Relaxed surfaces of In4As4Zn5Te5 (Cmc21)

Miller indices refer to the conventional cell with roughly a = 4.3 Å, b = 66.9 Å, c = 7.0 Å. A slab's termination, or an adsorbate's site, needn't be the most stable one. Unless it was free, the lattice is the bulk crystal's, which may come from another functional.

A (010) slab (8 As, 8 In, 10 Te and 10 Zn atoms), relaxed in r2SCAN+rVV10 with the first 24 atoms held:
36
Lattice="4.2874 0 0 0 7.0641 0 0 0 45.3133" pbc="T T F"
Te 0 0.924 12.116
Zn 0 3.563 12.148
Zn 0 0.003 14.578
Te 0 4.444 14.626
Te 2.144 0.953 15.79
Zn 2.144 3.625 15.934
As 2.144 4.335 18.244
In 2.144 6.942 18.434
In 0 3.515 19.521
As 0 0.862 19.586
As 0 4.378 22.011
In 0 7.019 22.06
As 2.144 0.85 23.294
In 2.144 3.492 23.254
As 2.144 4.382 25.731
In 2.144 7.024 25.771
As 0 0.846 27.014
In 0 3.487 26.965
As 0 4.394 29.439
In 0 7.047 29.504
In 2.144 3.41 30.591
As 2.144 0.803 30.781
Zn 2.144 0.093 33.09
Te 2.144 4.485 33.235
Te 0 4.29 6.978
Zn 0 6.665 7.802
Zn 2.144 3.654 8.349
Te 2.144 0.924 8.406
Zn 2.144 0.006 10.901
Te 2.144 4.434 10.886
Te 0 0.895 34.416
Zn 0 3.518 34.428
Te 0 4.458 36.914
Zn 0 0.127 36.954
Zn 2.144 3.132 37.514
Te 2.144 0.755 38.329

A (010) slab (8 As, 8 In, 10 Te and 10 Zn atoms), relaxed in r2SCAN+rVV10 with the first 24 atoms held:
36
Lattice="4.2874 0 0 0 7.0641 0 0 0 45.3371" pbc="T T F"
In 0 3.515 12.112
As 0 0.862 12.177
As 0 4.378 14.603
In 0 7.019 14.651
In 2.144 3.492 15.846
As 2.144 0.85 15.885
As 2.144 4.382 18.323
In 2.144 7.024 18.363
As 0 0.846 19.605
In 0 3.487 19.557
As 0 4.394 22.031
In 0 7.047 22.096
In 2.144 3.41 23.182
As 2.144 0.803 23.372
Zn 2.144 0.093 25.682
Te 2.144 4.485 25.827
Te 0 0.912 26.991
Zn 0 3.535 27.038
Zn 0 0.031 29.469
Te 0 4.456 29.501
Te 2.144 0.92 30.714
Zn 2.144 3.556 30.735
Zn 2.144 0.027 33.19
Te 2.144 4.454 33.208
Te 0 4.274 7.025
Zn 0 6.659 7.797
Te 2.144 0.943 8.385
Zn 2.144 3.728 8.455
As 2.144 4.309 10.818
In 2.144 6.912 11.059
Te 0 0.903 34.447
Zn 0 3.539 34.425
Te 0 4.455 36.921
Zn 0 0.12 36.984
Zn 2.144 3.131 37.527
Te 2.144 0.757 38.354

A (110) slab (24 As, 24 In, 30 Te and 30 Zn atoms), relaxed in r2SCAN+rVV10:
108
Lattice="7.0641 0 0 0 33.4965 0 0 0 26.862" pbc="T T F"
As 0.787 2.613 6.953
As 4.355 5.324 7.13
Te 0.918 10.032 7.478
Te 4.463 12.749 7.64
In 3.212 3.07 7.71
In 6.787 4.784 7.874
Te 0.928 17.456 7.93
Te 4.459 20.149 8.091
Zn 3.31 10.538 8.218
Zn 6.86 12.165 8.345
Te 0.974 24.878 8.407
As 4.294 27.58 8.476
Zn 3.331 17.928 8.688
As 0.771 32.261 8.744
Zn 6.862 19.59 8.785
In 0.115 1.287 9.149
Zn 3.419 25.462 9.117
As 4.473 1.356 9.254
In 6.691 27.17 9.254
In 3.481 6.173 9.457
As 0.859 6.394 9.592
Zn 0.169 8.73 9.632
In 3.169 32.617 9.558
Te 4.539 8.825 9.747
Zn 3.638 13.681 9.939
Te 0.98 13.722 10.056
Zn 0.109 16.238 10.092
Te 4.514 16.179 10.203
Zn 3.649 21.11 10.384
Te 0.985 21.147 10.494
Zn 0.079 23.644 10.546
Te 4.498 23.618 10.638
In 3.578 28.484 10.837
As 0.916 28.628 10.981
In 0.022 31.148 10.994
As 4.434 30.988 11.143
As 0.901 2.482 11.407
In 3.554 2.459 11.517
As 4.457 4.935 11.586
In 0.056 4.98 11.679
Te 0.971 9.851 11.917
Zn 3.6 9.897 11.987
Zn 0.1 12.333 12.134
Te 4.517 12.368 12.071
Te 0.983 17.289 12.366
Zn 3.628 17.295 12.433
Te 4.514 19.784 12.514
Zn 0.094 19.768 12.573
Te 1.012 24.666 12.818
Zn 3.694 24.803 12.882
As 4.396 27.123 12.959
In 7.009 27.317 13.059
As 0.908 32.14 13.291
In 3.561 32.095 13.386
In 0.029 1.127 13.476
As 4.44 1.083 13.571
In 3.477 5.905 13.803
As 0.864 6.099 13.903
Zn 0.162 8.419 13.98
Te 4.544 8.556 14.044
Te 0.982 13.438 14.347
Zn 3.626 13.454 14.289
Zn 0.096 15.927 14.429
Te 4.516 15.933 14.496
Zn 3.632 20.889 14.728
Te 0.985 20.854 14.791
Zn 0.068 23.326 14.875
Te 4.504 23.371 14.945
In 3.588 28.242 15.183
As 0.925 28.287 15.276
In 0.022 30.763 15.345
As 4.433 30.74 15.455
As 0.902 2.234 15.719
In 3.554 2.074 15.868
As 4.448 4.594 15.881
In 0.046 4.738 16.025
Te 0.966 9.605 16.224
Zn 3.612 9.578 16.316
Te 4.517 12.075 16.368
Zn 0.116 12.112 16.478
Te 0.982 17.043 16.659
Zn 3.641 16.984 16.77
Te 4.512 19.5 16.806
Zn 0.106 19.541 16.923
Te 1.007 24.397 17.115
Zn 3.701 24.492 17.23
In 6.701 0.605 17.304
As 4.391 26.828 17.269
In 7.013 27.049 17.405
In 3.159 6.052 17.608
As 0.941 31.866 17.608
Zn 6.951 7.76 17.745
In 3.647 31.935 17.713
As 4.303 0.961 18.118
Zn 3.33 13.632 18.077
Zn 6.863 15.294 18.174
As 0.762 5.642 18.386
Te 4.506 8.344 18.455
Zn 3.327 21.057 18.517
Zn 6.842 22.684 18.644
Te 0.927 13.073 18.771
Te 4.46 15.766 18.932
In 3.255 28.438 18.988
Te 0.931 20.473 19.222
In 6.744 30.153 19.152
Te 4.45 23.19 19.384
As 0.823 27.898 19.732
As 4.319 30.609 19.909
